Relaxed structures: Fm-3m CaSe(100) on I4/mmm Ba2SnO4(001)

1 cell of CaSe(100) on 1 of Ba2SnO4(001), with [01-1] along [010]; the film is strained by −1.0% and −1.0% in the plane and +0.6% along its normal. The learned potential PET-MAD placed the film on the substrate, for up to three pairs of terminations. DFT then relaxed up to 6 Å on each side of the interface, with the rest of the substrate held and the rest of the film rigid, and the same atoms of each slab alone.

The interface (6 Ba, 7 Ca, 12 O, 7 Se and 3 Sn atoms), relaxed in r2SCAN+rVV10:
35
Lattice="4.1438 0 0 0 4.1438 0 0 0 51.2" pbc="T T F"
O 4.139 0.004 6.62
Ba 2.072 2.072 6.717
O 2.069 0.001 8.661
Sn 4.14 0.001 8.659
O 4.142 2.074 8.662
Ba 2.067 2.071 10.604
O 4.143 0.005 10.728
O 2.072 2.072 13.224
Ba 0 0 13.349
O 2.072 0 15.295
O 0 2.072 15.295
Sn 2.072 2.072 15.295
Ba 0 0 17.241
O 2.072 2.072 17.366
O 0.004 4.143 19.874
Ba 2.074 2.07 19.98
O 0.004 2.07 21.914
Sn 0.004 4.142 21.949
O 2.076 4.142 21.914
Ba 2.076 2.071 23.788
O 0.005 4.142 24.039
Ca 0.006 4.141 26.579
Se 2.078 2.069 26.85
Se 0.008 4.141 29.678
Ca 2.08 2.069 29.753
Se 2.081 2.068 32.679
Ca 0.009 4.14 32.679
Ca 2.081 2.068 35.656
Se 0.009 4.14 35.656
Se 2.081 2.068 38.633
Ca 0.009 4.14 38.633
Ca 2.084 2.07 41.619
Se 0.009 4.14 41.581
Ca 0.01 4.14 44.487
Se 2.082 2.068 44.603

The strained slab of Fm-3m CaSe(100) alone (7 Ca and 7 Se atoms), relaxed in r2SCAN+rVV10:
14
Lattice="4.1438 0 0 0 4.1438 0 0 0 32" pbc="T T F"
Se 2.084 2.068 7.055
Ca 0.013 4.14 7.169
Ca 2.083 2.068 10.034
Se 0.012 4.14 10.075
Se 2.086 2.069 13.021
Ca 0.014 4.141 13.021
Ca 2.086 2.069 15.998
Se 0.014 4.141 15.998
Se 2.086 2.069 18.975
Ca 0.014 4.141 18.975
Se 0.013 4.141 21.923
Ca 2.089 2.071 21.961
Ca 0.015 4.141 24.829
Se 2.086 2.069 24.945
